Relaxed crystal structures

Hf2TiN4 (Imma), relaxed in r2SCAN:
{"group": "Imma", "cell": {"a": 6.339, "b": 6.187, "c": 8.844}, "sites": [["Hf", "4e", 0, 0.25, 0.125], ["Ti", "4b", 0, 0, 0.5], ["Hf", "4d", 0.25, 0.25, 0.75], ["N", "8h", 0, 0.9872, 0.2638], ["N", "8i", 0.2748, 0.25, 0.9952]]}

Hf2TiN4 (R3m), relaxed in r2SCAN:
{"group": "R3m", "cell": {"a": 6.346, "c": 15.041}, "sites": [["Ti", "3a", 0, 0, 0.125], ["Hf", "3a", 0, 0, 0.8792], ["Ti", "3a", 0, 0, 0.5098], ["Hf", "9b", 0.4987, 0.5013, 0.0038], ["N", "3a", 0, 0, 0.2541], ["N", "3a", 0, 0, 0.7449], ["N", "9b", 0.1682, 0.8318, 0.0791], ["N", "9b", 0.816, 0.184, 0.9132]]}
